Relaxed structures from a DFT study of these cases:
- an O vacancy with added H near the interface of amorphous Al2O3 on amorphous In3GaZn2O8
- an O vacancy near the interface of amorphous Al2O3 on amorphous In3GaZn2O8

They can include metastable forms and reference structures, such as a clean host or a free molecule. Learned potentials proposed many of the starting structures, and made any amorphous part.

A periodic cell (Al52Ga10HIn30O157Zn20, charge +3), relaxed in r2SCAN:
270
Lattice="11 0 0 0 11 0 0 0 26.1985" pbc="T T T"
O 7.549 9.492 0.245
O 0.336 10.09 0.224
In 8.238 3.526 0.429
In 2.565 3.757 0.643
O 5.549 7.176 0.625
Zn 6.94 0.244 0.815
Zn 3.601 0.337 0.764
O 9.236 5.192 1.009
Ga 5.735 5.287 1.046
In 3.478 7.466 1.098
In 9.404 9.135 1.075
O 5.997 3.2 1.162
O 1.332 7.751 1.166
O 3.861 5.227 1.423
In 0.092 6.057 1.411
Zn 0.061 2.449 1.627
O 9.199 2.234 1.72
O 3.276 9.681 1.741
O 3.299 2.036 1.911
Zn 1.342 9.723 1.959
O 1.058 3.988 2.286
O 5.847 0.101 2.441
O 9.446 7.511 2.4
O 0.869 0.806 2.564
O 8.845 10.53 2.588
Zn 8.447 5.762 2.692
In 5.326 2.115 2.777
O 6.517 5.636 2.769
O 3.969 7.268 3.177
Zn 4.11 5.181 3.407
Ga 10.328 0.131 3.484
Ga 2.345 1.546 3.464
Zn 8.876 2.736 3.534
O 0.564 6.528 3.628
O 0.226 9.46 3.625
In 4.297 9.476 3.555
O 7.16 1.967 3.926
O 9.429 4.523 3.993
Ga 10.19 7.76 4.105
In 7.266 10.713 4.144
O 4.676 3.507 4.22
O 3.553 0.383 4.287
In 0.632 4.449 4.312
Zn 2.318 7.128 4.257
O 6.138 8.957 4.28
O 10.046 1.51 4.629
In 6.366 6.905 4.552
O 2.645 5.298 4.832
O 1.765 2.568 4.894
O 8.516 7.14 4.993
O 2.941 8.717 5.212
Zn 1.179 9.506 5.331
In 6.316 2.893 5.587
O 8.811 10.184 5.61
O 6.812 5.002 5.693
O 10.831 8.124 5.906
Zn 4.325 0.496 6.04
O 6.363 0.541 6.029
In 8.931 5.054 6.002
In 3.155 3.836 6.115
O 0.064 4.816 6.319
O 5.159 6.961 6.304
In 9.14 1.049 6.48
Zn 1.175 1.553 6.492
O 4.544 2.372 6.649
O 8.163 2.976 6.699
In 8.836 8.42 6.805
O 1.282 10.626 6.849
Zn 0.37 6.556 7.019
In 3.818 8.249 7.102
Zn 5.808 5.477 7.307
O 10.653 1.785 7.608
O 9.324 6.469 7.629
O 4.298 10.303 7.64
O 2.111 2.867 7.723
O 1.731 7.72 7.891
O 7.139 8.803 7.973
In 6.405 10.806 8.031
O 4.146 4.703 8.108
Ga 0.866 9.433 8.15
O 8.29 0.683 8.466
In 4.002 2.562 8.688
In 7.717 2.854 8.734
O 10.116 9.202 8.786
O 6.795 4.844 8.932
In 0.421 3.007 9.036
O 5.947 1.763 9.068
Zn 8.566 5.694 9.196
O 4.249 7.959 9.238
O 9.44 3.915 9.578
Zn 2.221 7.441 9.837
In 6.453 8.103 9.784
O 1.721 9.644 9.798
In 3.825 10.12 9.795
O 3.136 1.133 9.95
In 4.728 5.221 10.048
In 9.218 0.141 10.207
O 5.969 10.125 10.222
Ga 10.1 8.093 10.313
O 8.435 7.251 10.409
O 10.752 1.478 10.492
O 1.754 3.679 10.549
Zn 1.282 0.344 10.618
O 0.433 6.883 10.642
O 4.563 3.296 10.836
Zn 6.029 1.916 11.062
O 5.933 6.517 11.136
O 3.086 6.178 11.168
O 8.011 1.658 11.258
Ga 2.962 2.498 11.473
O 9.857 9.567 11.525
In 9.282 3.26 11.58
In 1.244 5.268 11.866
O 3.679 9.441 11.887
O 2.081 0.972 12.226
Zn 7.764 6.547 12.169
In 4.419 7.445 12.297
Zn 5.562 10.277 12.265
O 7.942 4.633 12.531
O 5.378 1.098 12.677
O 10.849 3.823 12.662
O 6.175 8.552 12.757
H 8.204 1.627 13.256
O 2.872 3.155 13.312
Ga 9.951 8.951 13.282
O 8.646 7.667 13.533
In 2.509 9.491 13.615
O 0.656 8.369 13.684
Ga 1.776 1.676 13.847
O 0.976 5.533 14.01
O 3.328 7.52 13.982
O 8.137 1.997 14.165
Al 7.588 4.227 14.208
Ga 6.053 1.57 14.312
O 5.953 3.478 14.273
Al 10.974 4.114 14.445
Zn 4.082 4.084 14.454
O 1.576 0.023 14.636
In 7.054 8.659 14.602
O 9.572 10.004 14.817
O 6.479 10.684 14.828
O 0.456 2.422 14.863
Al 0.825 7.046 14.863
O 9.304 4.418 15.014
O 7.218 5.686 15.274
In 9.51 0.973 15.563
O 4.08 5.668 15.744
O 3.167 9.348 15.717
O 10.244 7.207 15.752
Al 3.659 7.603 15.815
Al 8.908 6.008 15.892
O 5.62 7.674 15.929
O 5.352 1.565 16.107
O 1.956 6.872 16.169
O 3 3.451 16.267
Al 9.844 8.902 16.271
Al 1.968 10.476 16.337
Al 5.754 5.858 16.37
Al 6.267 0.097 16.55
O 0.566 4.334 16.518
Al 2.348 5.162 16.579
O 8.121 8.447 16.553
Al 1.214 2.606 16.697
O 7.99 0.406 16.938
O 2.093 1.117 16.93
O 0.329 9.724 16.911
Al 4.552 2.866 17.044
O 10.434 2.035 17.099
O 5.711 4.216 17.248
Al 9.745 3.669 17.441
O 5.541 9.775 17.422
O 8.883 5.238 17.484
Al 6.59 8.241 17.495
O 8.04 2.954 17.825
O 3.859 7.674 17.841
O 6.641 6.417 17.945
Al 7.253 4.534 18.123
O 2.631 10.218 18.202
Al 4.107 9.327 18.342
O 2.429 5.283 18.351
Al 7.935 1.323 18.457
O 4.16 2.089 18.537
O 1.436 2.704 18.68
Al 0.849 9.652 18.679
Al 2.534 1.132 18.765
Al 2.672 6.932 18.921
O 6.427 0.654 19.094
O 1.323 8.02 19.14
O 10.237 3.605 19.189
O 6.855 8.553 19.244
Al 1.156 4.42 19.303
O 10.173 9.17 19.292
O 0.84 0.302 19.47
O 9.313 0.974 19.483
Al 10.875 1.905 19.452
O 0.073 5.807 19.51
Al 7.222 6.835 19.726
O 7.527 4.801 19.872
Al 10.673 7.505 19.94
Al 5.056 1.58 20.012
Al 9.443 5.108 20.015
O 8.94 6.869 20.041
O 4.521 9.357 20.126
Al 6.358 9.989 20.302
Al 9.453 10.402 20.297
O 3.317 0.899 20.442
O 3.407 6.766 20.522
O 5.912 6.41 20.86
O 5.932 2.861 20.98
O 1.889 4.324 20.96
O 7.943 10.246 21.075
O 0.483 1.979 21.187
Al 4.804 7.78 21.285
O 5.563 0.385 21.359
Al 6.12 4.663 21.352
Al 0.965 0.263 21.458
O 2.041 9.847 21.51
Al 3.771 10.475 21.494
O 9.844 4.675 21.668
Al 2.96 5.546 21.707
O 0.128 7.485 21.656
O 10.416 10.479 21.733
O 6.153 8.803 21.944
Al 1.366 3.106 22.144
O 4.374 4.605 22.231
Al 6.516 1.684 22.33
Al 1.672 8.21 22.403
Al 0.097 5.804 22.575
O 3.603 8.309 22.562
O 8.171 2.318 22.708
Al 7.524 9.595 22.668
O 7.175 4.889 22.84
O 1.87 6.352 22.828
O 2.775 2.45 23.023
Al 8.806 4.123 23.004
O 3.969 10.928 23.288
O 1.018 0.507 23.386
O 0.632 4.081 23.36
Al 10.425 10.039 23.425
Al 4.15 3.427 23.539
O 8.961 8.931 23.469
O 6.99 0.103 23.552
O 5.582 2.4 23.699
O 9.795 5.91 23.802
Al 2.65 0.888 23.878
O 0.736 8.879 23.87
O 4.969 6.457 24.065
Al 6.519 5.786 24.246
Al 4.11 7.928 24.206
Al 8.568 1.561 24.288
Al 9.211 7.41 24.435
Al 5.39 10.815 24.359
O 9.84 0.354 24.572
O 9.336 3.373 24.625
O 7.516 7.142 24.847
O 5.355 9.11 24.815
Al 0.059 3.876 24.993
O 4.003 3.4 25.317
O 2.786 8.062 25.344
Al 0.525 0.627 25.376
O 2.336 0.601 25.546
Al 5.678 2.59 25.602
O 6.569 4.624 25.584
Al 0.998 8.438 25.63
O 7.453 1.793 25.664
O 5.174 0.772 25.843
O 10.247 7.792 25.804
Al 6.515 8.232 25.836
O 0.474 2.354 25.873
O 1.011 4.981 25.985

A periodic cell (Al52Ga10HIn30O157Zn20, charge +3), relaxed in r2SCAN:
270
Lattice="11 0 0 0 11 0 0 0 26.1985" pbc="T T T"
O 0.339 10.071 0.215
O 7.545 9.486 0.255
In 8.24 3.53 0.415
In 2.55 3.745 0.642
O 5.539 7.152 0.609
Zn 6.958 0.248 0.835
Zn 3.615 0.336 0.792
O 9.222 5.198 1.005
Ga 5.723 5.268 1.048
In 3.474 7.451 1.105
In 9.405 9.13 1.072
O 5.988 3.208 1.167
O 1.332 7.739 1.176
O 3.847 5.216 1.421
In 0.082 6.051 1.411
Zn 0.044 2.452 1.621
O 9.184 2.239 1.718
O 3.274 9.667 1.74
O 3.292 2.043 1.924
Zn 1.34 9.723 1.955
O 1.042 3.988 2.284
O 5.828 0.113 2.441
O 9.425 7.514 2.4
O 0.849 0.805 2.546
O 8.826 10.545 2.562
Zn 8.435 5.763 2.691
In 5.32 2.13 2.786
O 6.508 5.628 2.765
O 3.96 7.251 3.179
Zn 4.088 5.172 3.405
Ga 10.306 0.134 3.469
Ga 2.316 1.546 3.458
Zn 8.855 2.747 3.526
O 0.539 6.523 3.625
O 0.206 9.462 3.61
In 4.277 9.463 3.562
O 7.153 1.975 3.935
O 9.412 4.525 3.995
Ga 10.171 7.759 4.1
In 7.239 10.706 4.125
O 4.665 3.513 4.227
Zn 2.294 7.12 4.241
O 3.486 0.35 4.28
In 0.607 4.444 4.312
O 6.126 8.937 4.255
In 6.347 6.887 4.545
O 10.049 1.523 4.614
O 2.615 5.296 4.822
O 1.739 2.566 4.891
O 8.497 7.131 4.987
O 2.923 8.697 5.202
Zn 1.17 9.507 5.308
In 6.294 2.865 5.612
O 8.794 10.185 5.566
O 6.801 4.979 5.69
O 10.813 8.131 5.896
Zn 4.252 0.485 6.028
O 6.286 0.517 5.969
In 8.909 5.043 6.01
In 3.131 3.842 6.105
O 0.041 4.808 6.324
O 5.148 6.938 6.298
In 9.134 1.056 6.444
Zn 1.152 1.55 6.493
O 4.488 2.357 6.623
O 8.147 2.963 6.732
In 8.81 8.424 6.774
O 1.311 10.623 6.826
Zn 0.344 6.559 7.011
In 3.805 8.225 7.088
Zn 5.809 5.454 7.305
O 9.31 6.482 7.621
O 4.259 10.279 7.623
O 10.643 1.685 7.66
O 2.068 2.88 7.71
O 1.72 7.722 7.876
O 7.106 8.784 7.939
In 6.359 10.784 7.964
O 4.138 4.703 8.103
Ga 0.883 9.446 8.134
O 8.253 0.595 8.349
In 3.96 2.567 8.665
In 7.716 2.789 8.786
O 10.121 9.226 8.766
O 6.794 4.818 8.941
O 5.882 1.712 8.964
In 0.388 3.001 9.035
Zn 8.579 5.66 9.184
O 4.244 7.961 9.231
O 9.477 3.928 9.593
Zn 2.246 7.453 9.813
In 6.456 8.108 9.768
O 1.718 9.65 9.793
In 3.825 10.122 9.783
In 9.285 0.103 10.031
O 3.125 1.13 9.953
In 4.772 5.213 10.041
O 5.957 10.122 10.231
Ga 10.098 8.088 10.281
O 8.437 7.25 10.372
O 10.748 1.451 10.507
O 1.793 3.677 10.491
O 0.445 6.89 10.598
Zn 1.298 0.349 10.65
O 7.952 1.754 10.844
O 4.58 3.281 10.789
Zn 5.974 1.823 10.959
O 5.942 6.545 11.144
O 3.111 6.183 11.152
Ga 2.984 2.516 11.454
O 9.866 9.57 11.476
In 9.211 3.179 11.595
In 1.257 5.264 11.755
O 3.673 9.467 11.891
Zn 7.791 6.516 12.127
O 2.094 1.025 12.252
In 4.413 7.469 12.293
Zn 5.575 10.293 12.279
O 10.9 3.697 12.541
O 8.005 4.644 12.53
O 5.372 1.121 12.652
O 6.142 8.58 12.816
Ga 9.97 8.946 13.224
O 2.924 3.225 13.271
O 8.677 7.654 13.467
In 2.506 9.551 13.61
O 0.68 8.412 13.673
Ga 1.855 1.751 13.877
O 0.962 5.582 13.896
O 3.329 7.546 13.992
Ga 6.06 1.835 14.18
O 7.94 2.309 14.195
O 5.85 3.709 14.192
Al 7.634 4.186 14.206
Al 10.988 4.156 14.214
Zn 4.041 4.277 14.38
O 1.58 0.105 14.645
In 7.133 8.617 14.595
Al 0.864 7.062 14.817
O 9.589 9.957 14.782
O 6.733 10.74 14.804
O 0.819 2.779 14.995
O 9.447 4.499 14.962
In 8.76 0.788 15.316
O 7.301 5.685 15.281
O 10.29 7.213 15.736
O 3.164 9.396 15.702
H 10.723 2.188 15.801
O 4.138 5.743 15.788
Al 3.696 7.661 15.813
Al 8.99 5.98 15.894
O 5.67 7.71 15.929
O 5.326 1.595 15.977
O 1.974 6.859 16.143
Al 9.896 8.904 16.26
Al 1.943 10.508 16.337
O 3.097 3.55 16.369
Al 5.843 5.884 16.362
Al 6.159 0.097 16.469
O 10.094 2.005 16.557
O 8.17 8.472 16.564
Al 2.538 5.271 16.684
Al 1.514 2.754 16.797
O 0.369 9.7 16.928
O 2.099 1.14 16.952
O 7.814 0.322 17.073
Al 4.643 2.865 17.05
O 0.581 4.268 17.059
O 5.771 4.222 17.226
Al 9.763 3.601 17.439
O 5.503 9.796 17.402
O 8.889 5.167 17.467
Al 6.632 8.287 17.499
O 3.851 7.706 17.845
O 8.03 2.896 17.901
O 6.674 6.442 17.945
Al 7.288 4.501 18.135
O 2.637 10.227 18.219
O 2.533 5.322 18.434
Al 4.119 9.344 18.386
Al 7.895 1.279 18.539
O 4.214 2.037 18.517
Al 0.854 9.633 18.702
Al 2.551 1.082 18.81
O 1.457 2.616 18.759
Al 2.715 6.971 18.988
Al 1.094 4.424 19.131
O 6.418 0.616 19.229
O 10.216 3.499 19.204
O 1.332 8.006 19.17
O 6.859 8.578 19.251
O 10.176 9.139 19.299
O 0.014 5.784 19.449
O 0.851 0.264 19.54
O 9.358 0.925 19.457
Al 10.905 1.876 19.612
Al 7.219 6.847 19.723
O 7.525 4.785 19.878
Al 10.663 7.472 19.939
Al 9.427 5.078 20.019
Al 5.052 1.556 20.06
O 8.926 6.853 20.067
O 4.534 9.354 20.16
Al 6.365 9.997 20.349
Al 9.469 10.363 20.317
O 3.34 0.878 20.468
O 3.429 6.794 20.576
O 1.832 4.34 20.906
O 5.921 6.405 20.862
O 5.931 2.849 20.997
O 7.96 10.25 21.11
O 0.483 1.934 21.296
Al 4.829 7.767 21.342
O 5.548 0.37 21.447
Al 6.121 4.655 21.352
Al 0.973 0.217 21.531
O 2.052 9.822 21.538
O 0.145 7.443 21.646
Al 3.782 10.446 21.556
O 9.847 4.645 21.666
Al 2.939 5.519 21.678
O 10.421 10.439 21.766
O 6.181 8.793 21.97
Al 1.385 3.134 22.13
O 4.357 4.584 22.21
Al 6.51 1.682 22.354
Al 1.684 8.181 22.416
Al 0.109 5.783 22.573
O 3.624 8.344 22.59
O 8.17 2.3 22.712
Al 7.542 9.594 22.703
O 7.176 4.875 22.838
O 1.893 6.337 22.832
O 2.769 2.441 23.025
Al 8.804 4.103 23.001
O 3.96 10.925 23.346
O 1.03 0.447 23.446
O 0.648 4.085 23.362
Al 4.144 3.425 23.54
O 8.966 8.91 23.5
Al 10.43 10.01 23.464
O 7.012 0.098 23.599
O 5.58 2.404 23.712
O 9.802 5.893 23.8
Al 2.653 0.899 23.926
O 0.73 8.827 23.878
O 4.985 6.462 24.016
Al 6.523 5.777 24.243
Al 4.12 7.924 24.224
Al 8.549 1.528 24.294
Al 9.219 7.383 24.45
Al 5.398 10.81 24.391
O 9.834 0.339 24.589
O 9.333 3.366 24.62
O 5.364 9.102 24.834
O 7.523 7.121 24.863
Al 0.052 3.877 24.987
O 3.992 3.398 25.317
Al 0.523 0.622 25.391
O 2.79 8.04 25.353
O 2.334 0.637 25.595
Al 5.674 2.597 25.61
O 6.553 4.607 25.573
Al 1.002 8.411 25.638
O 7.45 1.794 25.676
O 10.25 7.766 25.821
Al 6.523 8.219 25.849
O 5.177 0.778 25.863
O 0.458 2.356 25.871
O 1.003 4.98 25.984

A periodic cell (Al52Ga10HIn30O157Zn20, charge +3), relaxed in r2SCAN:
270
Lattice="11 0 0 0 11 0 0 0 26.1985" pbc="T T T"
O 7.549 9.489 0.25
O 0.36 10.131 0.217
In 8.252 3.533 0.387
In 2.538 3.769 0.613
O 5.557 7.157 0.605
Zn 3.589 0.37 0.791
Zn 6.95 0.236 0.864
O 9.264 5.196 0.979
Ga 5.724 5.268 1.047
In 3.497 7.478 1.106
In 9.41 9.176 1.09
O 5.987 3.202 1.164
O 1.36 7.782 1.183
O 3.848 5.232 1.415
In 0.103 6.095 1.411
Zn 0.034 2.523 1.608
O 9.177 2.269 1.727
O 3.271 9.701 1.74
O 3.277 2.077 1.916
Zn 1.337 9.765 1.964
O 1.047 4.036 2.292
O 9.419 7.535 2.395
O 5.809 0.133 2.456
O 0.834 0.862 2.543
O 8.8 10.588 2.556
O 6.524 5.638 2.747
Zn 8.444 5.778 2.653
In 5.301 2.152 2.789
O 3.969 7.274 3.188
Ga 10.288 0.192 3.45
Zn 4.042 5.181 3.399
Ga 2.298 1.604 3.461
Zn 8.826 2.788 3.528
O 0.535 6.571 3.632
O 0.178 9.511 3.602
In 4.266 9.51 3.564
O 7.131 2.005 3.947
O 9.402 4.563 3.996
Ga 10.15 7.792 4.099
In 7.217 10.741 4.14
O 4.636 3.533 4.221
Zn 2.295 7.162 4.249
O 3.466 0.4 4.275
In 0.589 4.489 4.316
O 6.111 8.969 4.257
In 6.318 6.913 4.512
O 10.021 1.561 4.612
O 2.598 5.334 4.833
O 1.72 2.617 4.904
O 8.473 7.169 4.982
O 2.901 8.755 5.199
Zn 1.139 9.555 5.308
In 6.249 2.905 5.611
O 8.76 10.228 5.574
O 6.769 5.022 5.664
O 10.783 8.179 5.894
Zn 4.214 0.527 6.031
O 6.246 0.552 5.978
In 8.878 5.085 6.004
In 3.089 3.898 6.149
O 0.02 4.857 6.334
O 5.119 6.99 6.282
In 9.088 1.104 6.438
Zn 1.108 1.607 6.49
O 4.441 2.393 6.631
O 8.094 3.01 6.734
In 8.773 8.46 6.763
O 1.252 10.681 6.825
Zn 0.313 6.613 7.011
In 3.793 8.289 7.087
Zn 5.779 5.504 7.276
O 10.586 1.81 7.611
O 9.274 6.522 7.62
O 4.213 10.344 7.649
O 2.03 2.912 7.76
O 1.694 7.784 7.868
O 7.076 8.821 7.933
In 6.325 10.82 7.973
O 4.1 4.731 8.065
Ga 0.851 9.502 8.139
O 8.217 0.646 8.351
In 3.917 2.567 8.678
In 7.667 2.828 8.788
O 10.093 9.289 8.784
O 6.758 4.851 8.902
O 5.832 1.746 8.987
In 0.311 3.089 9.022
Zn 8.527 5.722 9.188
O 4.23 8.015 9.227
O 9.416 3.998 9.633
Zn 2.241 7.516 9.79
In 6.454 8.149 9.772
O 1.703 9.708 9.795
In 3.816 10.168 9.829
In 4.741 5.245 9.989
In 9.205 0.15 10.062
O 3.087 1.174 10.052
O 5.958 10.158 10.229
Ga 10.081 8.167 10.306
O 10.667 1.526 10.445
O 8.435 7.307 10.389
Zn 1.218 0.377 10.642
O 1.642 3.801 10.557
O 0.439 6.982 10.602
O 7.878 1.802 10.842
O 4.485 3.339 10.78
Zn 5.883 1.856 10.983
O 3.106 6.242 11.111
O 5.961 6.522 11.074
Ga 2.87 2.619 11.459
O 9.884 9.646 11.508
In 9.11 3.23 11.612
In 1.252 5.428 11.795
O 3.707 9.48 11.915
O 1.673 1.338 12.208
Zn 7.798 6.595 12.163
In 4.476 7.456 12.241
Zn 5.635 10.277 12.333
H 0.397 2.755 12.372
O 8.02 4.704 12.567
O 5.405 1.111 12.668
O 10.868 3.534 12.667
O 6.241 8.517 12.722
O 2.92 3.207 13.322
Ga 10.006 9.03 13.269
O 8.732 7.718 13.495
O 0.688 8.377 13.729
In 2.589 9.375 13.67
O 0.826 5.567 13.827
Ga 1.973 1.689 13.948
O 3.448 7.456 13.963
Ga 6.238 1.666 14.218
O 8.104 2.226 14.238
O 5.968 3.561 14.196
Al 7.696 4.13 14.233
Al 0.103 4.072 14.541
Zn 4.165 4.087 14.456
O 1.871 0.026 14.623
In 7.128 8.598 14.587
O 6.583 10.638 14.704
O 9.666 10.055 14.822
O 0.528 2.34 14.873
O 9.434 4.447 14.948
Al 0.792 6.997 14.865
O 7.316 5.626 15.313
In 9.365 1.065 15.444
O 4.154 5.66 15.767
O 10.252 7.177 15.806
Al 3.722 7.542 15.813
O 3.216 9.269 15.766
Al 9.003 5.879 15.935
O 5.701 7.638 15.927
O 5.431 1.534 16.016
O 2.014 6.802 16.081
O 3.134 3.38 16.236
O 0.812 4.357 16.288
Al 9.887 8.919 16.261
Al 6.291 0.033 16.399
Al 5.841 5.823 16.356
Al 2.034 10.445 16.356
Al 2.481 5.104 16.541
O 8.163 8.511 16.564
Al 1.16 2.589 16.682
O 7.964 0.376 16.922
O 0.402 9.674 16.913
O 2.028 1.093 16.971
O 10.357 2.085 17.032
Al 4.631 2.782 17.015
O 5.716 4.191 17.254
O 5.586 9.765 17.378
O 8.86 5.054 17.507
Al 6.649 8.235 17.491
Al 9.477 3.426 17.683
O 3.923 7.649 17.844
O 7.838 2.824 18.013
O 6.695 6.386 17.962
Al 7.18 4.496 18.202
O 2.679 10.194 18.214
O 2.504 5.256 18.33
Al 4.17 9.311 18.33
Al 7.878 1.15 18.505
O 4.19 2.002 18.513
O 1.372 2.711 18.679
Al 0.89 9.601 18.683
Al 2.537 1.091 18.768
Al 2.748 6.904 18.915
O 1.358 7.944 19.113
O 6.409 0.516 19.203
O 10.076 3.46 19.336
Al 1.284 4.405 19.317
O 6.888 8.53 19.253
O 10.228 9.101 19.313
O 0.871 0.27 19.487
O 9.332 0.852 19.454
Al 10.868 1.848 19.538
O 0.088 5.68 19.5
Al 7.252 6.816 19.738
O 7.514 4.777 19.933
Al 10.725 7.419 19.919
Al 5.045 1.512 20.03
O 8.982 6.808 20.013
Al 9.452 5.042 20.075
O 4.549 9.32 20.135
Al 6.376 9.945 20.346
Al 9.479 10.308 20.321
O 3.32 0.861 20.46
O 3.439 6.733 20.533
O 5.936 6.394 20.874
O 5.916 2.816 20.98
O 1.961 4.282 20.972
O 7.971 10.2 21.117
O 0.51 1.94 21.232
Al 4.831 7.756 21.299
O 5.543 0.337 21.431
Al 6.123 4.637 21.356
Al 0.995 0.219 21.478
O 2.052 9.799 21.511
Al 3.783 10.421 21.532
O 0.175 7.409 21.639
Al 3.002 5.526 21.732
O 10.446 10.439 21.749
O 9.815 4.695 21.759
O 6.184 8.771 21.967
Al 1.412 3.076 22.164
O 4.406 4.575 22.247
Al 6.482 1.647 22.324
Al 1.694 8.173 22.414
Al 0.146 5.78 22.63
O 3.634 8.312 22.562
O 8.159 2.217 22.675
Al 7.555 9.55 22.71
O 7.182 4.831 22.846
Al 8.743 3.948 22.948
O 1.929 6.337 22.851
O 2.811 2.407 23.025
O 3.962 10.886 23.341
O 1.034 0.46 23.41
O 0.687 4.07 23.355
O 9.005 8.902 23.498
Al 10.468 10.028 23.453
O 7.032 0.071 23.606
Al 4.171 3.397 23.55
O 5.597 2.362 23.714
Al 2.658 0.87 23.914
O 0.755 8.835 23.876
O 10.023 5.927 23.985
O 5.013 6.46 24.029
Al 6.551 5.767 24.244
Al 4.139 7.92 24.209
Al 8.488 1.437 24.28
Al 5.402 10.796 24.392
Al 9.28 7.398 24.493
O 9.842 0.343 24.578
O 9.296 3.375 24.578
O 7.567 7.112 24.849
O 5.396 9.087 24.811
Al 10.989 4.019 24.962
O 4.017 3.4 25.319
O 2.818 8.076 25.349
Al 0.507 0.698 25.398
O 2.318 0.704 25.587
Al 5.675 2.572 25.626
O 6.573 4.611 25.583
Al 1.028 8.46 25.649
O 7.446 1.773 25.684
Al 6.549 8.207 25.836
O 5.167 0.76 25.864
O 0.416 2.442 25.852
O 10.269 7.84 25.87
O 1.031 5.034 25.983
